Relaxed structures from a DFT study of monolayer MoS2 on a polar monolayer of CuGaP2Se6; 2×2 on 1×1 cells, the polar layer strained to fit

They can include metastable forms, forms that only their symmetry keeps from distorting, and reference structures, such as a clean host or a free molecule. Many lattices were held, and may come from another functional.

A free-standing sheet (1 Cu, 1 Ga, 2 P and 6 Se atoms), relaxed in r2SCAN+rVV10 with the lattice free:
10
Lattice="5.4708 -3.1586 0 5.4708 3.1586 0 0 0 18" pbc="T T F"
Se 5.503 -1.046 7.302
Se 9.096 -1.029 7.302
Se 7.284 2.075 7.302
P 0 0 7.867
Ga 7.294 0 8.765
P 0 0 10.088
Cu 3.647 0 10.254
Se 7.199 -1.916 10.706
Se 9.001 0.875 10.706
Se 5.683 1.041 10.706

A free-standing sheet (1 Cu, 1 Ga, 2 P and 6 Se atoms), relaxed in r2SCAN+rVV10:
10
Lattice="5.4927 -3.1712 0 5.4927 3.1712 0 0 0 18" pbc="T T F"
Se 5.535 -1.057 7.298
Se 9.133 -1.02 7.298
Se 7.302 2.078 7.298
P 0 0 7.864
Ga 7.324 0 8.76
P 0 0 10.086
Cu 3.662 0 10.258
Se 7.227 -1.929 10.699
Se 9.043 0.881 10.699
Se 5.701 1.048 10.699

A free-standing sheet (1 Cu, 1 Ga, 2 P and 6 Se atoms), relaxed in rev-vdW-DF2 with the lattice free:
10
Lattice="5.4989 -3.1748 0 5.4989 3.1748 0 0 0 18" pbc="T T F"
Se 1.853 -1.069 7.282
Se 5.499 -1.036 7.282
Se 3.646 2.105 7.282
P 0 0 7.852
Ga 7.332 0 8.739
P 0 0 10.096
Cu 3.666 0 10.27
Se 7.241 -1.901 10.718
Se 9.024 0.872 10.718
Se 5.731 1.029 10.718

A free-standing sheet (1 Cu, 1 Ga, 2 P and 6 Se atoms), relaxed in rev-vdW-DF2:
10
Lattice="5.4788 -3.1632 0 5.4788 3.1632 0 0 0 18" pbc="T T F"
Se 1.857 -1.06 7.282
Se 5.468 -1.025 7.282
Se 3.632 2.085 7.282
P 0 0 7.851
Ga 7.305 0 8.738
P 0 0 10.095
Cu 3.653 0 10.267
Se 7.215 -1.889 10.72
Se 8.986 0.867 10.72
Se 5.714 1.022 10.72

A free-standing sheet (1 Cu, 1 Ga, 4 Mo, 2 P, 8 S and 6 Se atoms), loosely relaxed in rev-vdW-DF2:
22
Lattice="5.4788 -3.1632 0 5.4788 3.1632 0 0 0 24" pbc="T T F"
Se 5.462 -1.086 7.057
Se 1.808 -1.024 7.057
Se 3.688 2.11 7.057
P 7.305 0 7.623
Ga 3.653 0 8.502
P 7.305 0 9.866
Cu 0 0 10.139
Se 3.548 -1.88 10.507
Se 5.332 0.85 10.507
Se 2.077 1.03 10.507
S 4.575 -1.578 13.809
S 1.824 -0.01 13.809
S 7.305 0 13.801
S 4.558 1.588 13.809
Mo 6.397 -1.583 15.378
Mo 3.653 0 15.377
Mo 9.13 0.005 15.378
Mo 6.388 1.578 15.378
S 4.569 -1.579 16.949
S 1.827 -0.004 16.949
S 7.305 0 16.949
S 4.562 1.584 16.949

A free-standing sheet (1 Cu, 1 Ga, 4 Mo, 2 P, 8 S and 6 Se atoms), loosely relaxed in rev-vdW-DF2:
22
Lattice="5.4788 -3.1632 0 5.4788 3.1632 0 0 0 24" pbc="T T F"
Se 5.466 -1.086 6.979
Se 1.805 -1.028 6.979
Se 3.686 2.114 6.979
P 7.305 0 7.557
Ga 3.653 0 8.412
P 7.305 0 9.806
Cu 0 0 10.026
Se 3.563 -1.876 10.418
Se 5.322 0.861 10.418
Se 2.072 1.015 10.418
S 8.223 -1.578 13.882
S 0 0 13.873
S 5.48 -0.006 13.882
S 8.212 1.584 13.882
Mo 4.563 -1.584 15.451
Mo 1.826 0.003 15.451
Mo 7.305 0 15.454
Mo 4.569 1.58 15.451
S 2.737 -1.579 17.023
S 0 0 17.02
S 5.478 -0.003 17.023
S 2.742 1.582 17.023

A free-standing sheet (1 Cu, 1 Ga, 4 Mo, 2 P, 8 S and 6 Se atoms), loosely relaxed in rev-vdW-DF2:
22
Lattice="5.4788 -3.1632 0 5.4788 3.1632 0 0 0 24" pbc="T T F"
Se 5.462 -1.086 7.055
Se 1.808 -1.024 7.055
Se 3.688 2.11 7.055
P 7.305 0 7.621
Ga 3.653 0 8.501
P 7.305 0 9.864
Cu 0 0 10.133
Se 3.549 -1.88 10.505
Se 5.332 0.85 10.505
Se 2.076 1.03 10.505
S 4.574 -1.578 13.811
S 1.826 -0.009 13.811
S 7.305 0 13.803
S 4.558 1.587 13.811
Mo 8.214 -1.583 15.38
Mo 0 0 15.382
Mo 5.479 0.005 15.38
Mo 8.222 1.579 15.38
S 4.569 -1.579 16.952
S 1.827 -0.004 16.952
S 7.305 0 16.95
S 4.562 1.583 16.952

A free-standing sheet (1 Cu, 1 Ga, 4 Mo, 2 P, 8 S and 6 Se atoms), loosely relaxed in rev-vdW-DF2:
22
Lattice="5.4788 -3.1632 0 5.4788 3.1632 0 0 0 24" pbc="T T F"
Se 5.466 -1.085 6.98
Se 1.806 -1.028 6.98
Se 3.686 2.113 6.98
P 7.305 0 7.558
Ga 3.653 0 8.413
P 7.305 0 9.806
Cu 0 0 10.031
Se 3.562 -1.877 10.42
Se 5.323 0.86 10.42
Se 2.072 1.017 10.42
S 8.224 -1.578 13.881
S 0 0 13.872
S 5.48 -0.007 13.881
S 8.212 1.584 13.881
Mo 6.395 -1.583 15.45
Mo 9.132 0.003 15.45
Mo 6.389 1.58 15.45
Mo 3.653 0 15.451
S 2.737 -1.58 17.021
S 0 0 17.02
S 5.479 -0.003 17.021
S 2.742 1.583 17.021

A free-standing sheet (1 Cu, 1 Ga, 4 Mo, 2 P, 8 S and 6 Se atoms), loosely relaxed in rev-vdW-DF2:
22
Lattice="5.4788 -3.1632 0 5.4788 3.1632 0 0 0 24" pbc="T T F"
Se 5.469 -1.092 7.063
Se 1.799 -1.027 7.063
Se 3.69 2.119 7.063
P 7.305 0 7.64
Ga 3.653 0 8.491
P 7.305 0 9.888
Cu 0 0 10.134
Se 3.556 -1.866 10.501
Se 5.317 0.849 10.501
Se 2.084 1.017 10.501
S 6.385 -1.579 13.799
S 3.653 0 13.797
S 9.132 -0.008 13.799
S 6.398 1.586 13.799
Mo 4.562 -1.583 15.37
Mo 1.827 0.004 15.37
Mo 7.305 0 15.369
Mo 4.569 1.579 15.37
S 6.389 -1.579 16.941
S 3.653 0 16.942
S 9.131 -0.003 16.941
S 6.395 1.583 16.941

A free-standing sheet (1 Cu, 1 Ga, 4 Mo, 2 P, 8 S and 6 Se atoms), relaxed in r2SCAN+rVV10:
22
Lattice="5.4927 -3.1712 0 5.4927 3.1712 0 0 0 24" pbc="T T F"
Se 1.862 -1.059 7.05
Se 5.479 -1.029 7.05
Se 3.644 2.088 7.05
P 7.324 0 7.621
Ga 3.662 0 8.49
P 7.324 0 9.848
Cu 0 0 10.12
Se 3.557 -1.908 10.454
Se 5.367 0.864 10.454
Se 2.061 1.045 10.454
S 6.401 -1.581 13.829
S 3.662 0 13.825
S 9.154 -0.008 13.829
S 6.416 1.59 13.829
Mo 2.75 -1.587 15.386
Mo 0 0 15.387
Mo 5.492 0.004 15.386
Mo 2.743 1.583 15.386
S 6.405 -1.584 16.945
S 3.662 0 16.945
S 9.154 -0.003 16.945
S 6.411 1.587 16.945

A free-standing sheet (1 Cu, 1 Ga, 4 Mo, 2 P, 8 S and 6 Se atoms), loosely relaxed in rev-vdW-DF2:
22
Lattice="5.4788 -3.1632 0 5.4788 3.1632 0 0 0 24" pbc="T T F"
Se 3.886 -2.141 7.036
Se 1.681 0.868 7.036
Se 5.39 1.273 7.036
Cu 7.305 0 7.5
P 3.653 0 7.658
Ga 0 0 9.02
P 3.653 0 9.903
Se 5.502 -1.065 10.489
Se 9.129 -1.029 10.489
Se 7.285 2.094 10.489
S 6.401 -1.584 13.832
S 3.653 0 13.826
S 9.129 0.009 13.832
S 6.385 1.575 13.832
Mo 2.736 -1.579 15.402
Mo 0 0 15.4
Mo 5.478 -0.005 15.402
Mo 2.744 1.583 15.402
S 6.395 -1.584 16.973
S 3.653 0 16.973
S 9.132 0.004 16.973
S 6.388 1.58 16.973

A free-standing sheet (1 Cu, 1 Ga, 4 Mo, 2 P, 8 S and 6 Se atoms), loosely relaxed in rev-vdW-DF2:
22
Lattice="5.4788 -3.1632 0 5.4788 3.1632 0 0 0 24" pbc="T T F"
Se 3.887 -2.139 6.982
Se 1.683 0.867 6.982
Se 5.388 1.272 6.982
Cu 7.305 0 7.437
P 3.653 0 7.61
Ga 0 0 8.961
P 3.653 0 9.861
Se 5.526 -1.05 10.414
Se 9.104 -1.016 10.414
Se 7.285 2.066 10.414
S 4.559 -1.585 13.881
S 1.827 0.008 13.881
S 7.305 0 13.871
S 4.572 1.577 13.881
Mo 6.388 -1.579 15.45
Mo 9.131 -0.004 15.45
Mo 6.396 1.583 15.45
Mo 3.653 0 15.453
S 4.563 -1.584 17.022
S 1.825 0.003 17.022
S 7.305 0 17.02
S 4.569 1.581 17.022

A free-standing sheet (1 Cu, 1 Ga, 4 Mo, 2 P, 8 S and 6 Se atoms), loosely relaxed in rev-vdW-DF2:
22
Lattice="5.4788 -3.1632 0 5.4788 3.1632 0 0 0 24" pbc="T T F"
Se 3.883 -2.137 7.03
Se 1.687 0.869 7.03
Se 5.388 1.268 7.03
Cu 7.305 0 7.497
P 3.653 0 7.665
Ga 0 0 8.999
P 3.653 0 9.917
Se 5.505 -1.08 10.482
Se 9.14 -1.019 10.482
Se 7.27 2.099 10.482
S 2.748 -1.586 13.835
S 0 0 13.826
S 5.478 0.01 13.835
S 2.731 1.577 13.835
Mo 4.57 -1.58 15.404
Mo 1.825 -0.005 15.404
Mo 7.305 0 15.406
Mo 4.562 1.585 15.404
S 2.743 -1.583 16.975
S 0 0 16.975
S 5.478 0.004 16.975
S 2.736 1.579 16.975

A free-standing sheet (1 Cu, 1 Ga, 4 Mo, 2 P, 8 S and 6 Se atoms), loosely relaxed in rev-vdW-DF2:
22
Lattice="5.4788 -3.1632 0 5.4788 3.1632 0 0 0 24" pbc="T T F"
Se 3.887 -2.139 6.982
Se 1.683 0.867 6.982
Se 5.388 1.273 6.982
Cu 7.305 0 7.438
P 3.653 0 7.611
Ga 0 0 8.963
P 3.653 0 9.86
Se 5.525 -1.05 10.417
Se 9.104 -1.017 10.417
Se 7.286 2.067 10.417
S 4.558 -1.585 13.88
S 1.827 0.008 13.88
S 7.305 0 13.871
S 4.573 1.577 13.88
Mo 2.736 -1.58 15.449
Mo 5.479 -0.004 15.449
Mo 2.743 1.584 15.449
Mo 0 0 15.45
S 4.563 -1.583 17.021
S 1.826 0.003 17.021
S 7.305 0 17.019
S 4.569 1.58 17.021

A free-standing sheet (1 Cu, 1 Ga, 4 Mo, 2 P, 8 S and 6 Se atoms), loosely relaxed in rev-vdW-DF2:
22
Lattice="5.4788 -3.1632 0 5.4788 3.1632 0 0 0 24" pbc="T T F"
Se 3.883 -2.137 7.034
Se 1.687 0.869 7.034
Se 5.388 1.268 7.034
Cu 7.305 0 7.499
P 3.653 0 7.67
Ga 0 0 9.005
P 3.653 0 9.924
Se 5.509 -1.078 10.486
Se 9.136 -1.017 10.486
Se 7.27 2.095 10.486
S 8.208 -1.585 13.831
S 0 0 13.822
S 5.48 0.01 13.831
S 8.226 1.575 13.831
Mo 6.386 -1.58 15.401
Mo 3.653 0 15.4
Mo 9.133 -0.005 15.401
Mo 6.396 1.586 15.401
S 2.743 -1.583 16.972
S 0 0 16.973
S 5.478 0.004 16.972
S 2.736 1.579 16.972

A free-standing sheet (1 Cu, 1 Ga, 4 Mo, 2 P, 8 S and 6 Se atoms), relaxed in r2SCAN+rVV10:
22
Lattice="5.4927 -3.1712 0 5.4927 3.1712 0 0 0 24" pbc="T T F"
Se 3.869 -2.123 7.028
Se 1.72 0.882 7.028
Se 5.397 1.241 7.028
Cu 7.324 0 7.476
P 3.662 0 7.641
Ga 0 0 8.967
P 3.662 0 9.864
Se 5.465 -1.098 10.44
Se 1.809 -1.012 10.44
Se 3.712 2.11 10.44
S 6.416 -1.589 13.859
S 3.662 0 13.852
S 9.153 0.009 13.859
S 6.401 1.58 13.859
Mo 4.581 -1.583 15.415
Mo 1.831 -0.004 15.415
Mo 7.324 0 15.419
Mo 4.573 1.587 15.415
S 6.411 -1.588 16.975
S 3.662 0 16.973
S 9.156 0.004 16.975
S 6.404 1.585 16.975

A free-standing sheet (1 Cu, 1 Ga, 4 Mo, 2 P, 8 S and 6 Se atoms), relaxed in rev-vdW-DF2:
22
Lattice="5.4788 -3.1632 0 5.4788 3.1632 0 0 0 24" pbc="T T F"
Se 5.468 -1.088 7.064
Se 1.802 -1.028 7.064
Se 3.687 2.116 7.064
P 7.305 0 7.64
Ga 3.653 0 8.495
P 7.305 0 9.891
Cu 0 0 10.142
Se 3.556 -1.867 10.505
Se 5.318 0.85 10.505
Se 2.084 1.017 10.505
S 6.384 -1.576 13.797
S 3.653 0 13.793
S 9.13 -0.01 13.797
S 6.401 1.586 13.797
Mo 2.744 -1.584 15.368
Mo 0 0 15.368
Mo 5.478 0.005 15.368
Mo 2.735 1.579 15.368
S 6.388 -1.58 16.939
S 3.653 0 16.939
S 9.132 -0.004 16.939
S 6.395 1.584 16.939

A free-standing sheet (1 Cu, 1 Ga, 4 Mo, 2 P, 8 S and 6 Se atoms), relaxed in rev-vdW-DF2:
22
Lattice="5.4788 -3.1632 0 5.4788 3.1632 0 0 0 24" pbc="T T F"
Se 3.886 -2.141 7.035
Se 1.681 0.869 7.035
Se 5.39 1.273 7.035
Cu 7.305 0 7.499
P 3.653 0 7.657
Ga 0 0 9.018
P 3.653 0 9.902
Se 5.502 -1.065 10.488
Se 9.129 -1.029 10.488
Se 7.284 2.094 10.488
S 6.4 -1.585 13.833
S 3.653 0 13.826
S 9.131 0.009 13.833
S 6.385 1.577 13.833
Mo 4.569 -1.579 15.402
Mo 1.827 -0.005 15.402
Mo 7.305 0 15.405
Mo 4.561 1.583 15.402
S 6.395 -1.584 16.974
S 3.653 0 16.973
S 9.132 0.004 16.974
S 6.388 1.581 16.974

A free-standing sheet (1 Cu, 1 Ga, 2 P and 6 Se atoms), relaxed in optB86b-vdW with the lattice free:
10
Lattice="5.489 -3.1691 0 5.489 3.1691 0 0 0 18" pbc="T T F"
Se 1.856 -1.066 7.29
Se 5.485 -1.029 7.29
Se 3.638 2.095 7.29
P 0 0 7.856
Ga 7.319 0 8.749
P 0 0 10.097
Cu 3.659 0 10.233
Se 7.232 -1.899 10.718
Se 9.006 0.875 10.718
Se 5.718 1.024 10.718

A free-standing sheet (1 Cu, 1 Ga, 2 P and 6 Se atoms), relaxed in optB86b-vdW:
10
Lattice="5.4751 -3.1611 0 5.4751 3.1611 0 0 0 18" pbc="T T F"
Se 1.858 -1.06 7.288
Se 5.465 -1.022 7.288
Se 3.628 2.082 7.288
P 0 0 7.853
Ga 7.3 0 8.749
P 0 0 10.094
Cu 3.65 0 10.21
Se 7.216 -1.892 10.716
Se 8.981 0.873 10.716
Se 5.704 1.019 10.716

A free-standing sheet (1 Cu, 1 Ga, 4 Mo, 2 P, 8 S and 6 Se atoms), relaxed in optB86b-vdW:
22
Lattice="5.4751 -3.1611 0 5.4751 3.1611 0 0 0 24" pbc="T T F"
Se 5.462 -1.089 7.063
Se 1.801 -1.025 7.063
Se 3.687 2.114 7.063
P 7.3 0 7.636
Ga 3.65 0 8.495
P 7.3 0 9.884
Cu 0 0 10.114
Se 3.556 -1.866 10.497
Se 5.313 0.851 10.497
Se 2.081 1.015 10.497
S 6.38 -1.575 13.792
S 3.65 0 13.789
S 9.124 -0.01 13.792
S 6.396 1.585 13.792
Mo 2.742 -1.583 15.364
Mo 0 0 15.364
Mo 5.475 0.005 15.364
Mo 2.734 1.578 15.364
S 6.384 -1.579 16.935
S 3.65 0 16.936
S 9.125 -0.004 16.935
S 6.391 1.583 16.935

A free-standing sheet (1 Cu, 1 Ga, 4 Mo, 2 P, 8 S and 6 Se atoms), relaxed in optB86b-vdW:
22
Lattice="5.4751 -3.1611 0 5.4751 3.1611 0 0 0 24" pbc="T T F"
Se 3.877 -2.143 7.035
Se 1.681 0.875 7.035
Se 5.392 1.268 7.035
Cu 7.3 0 7.551
P 3.65 0 7.654
Ga 0 0 9.002
P 3.65 0 9.897
Se 5.5 -1.066 10.478
Se 9.124 -1.026 10.478
Se 7.277 2.092 10.478
S 6.396 -1.584 13.831
S 3.65 0 13.824
S 9.125 0.009 13.831
S 6.38 1.575 13.831
Mo 4.566 -1.578 15.401
Mo 1.826 -0.005 15.401
Mo 7.3 0 15.404
Mo 4.558 1.582 15.401
S 6.39 -1.583 16.974
S 3.65 0 16.972
S 9.126 0.004 16.974
S 6.384 1.579 16.974
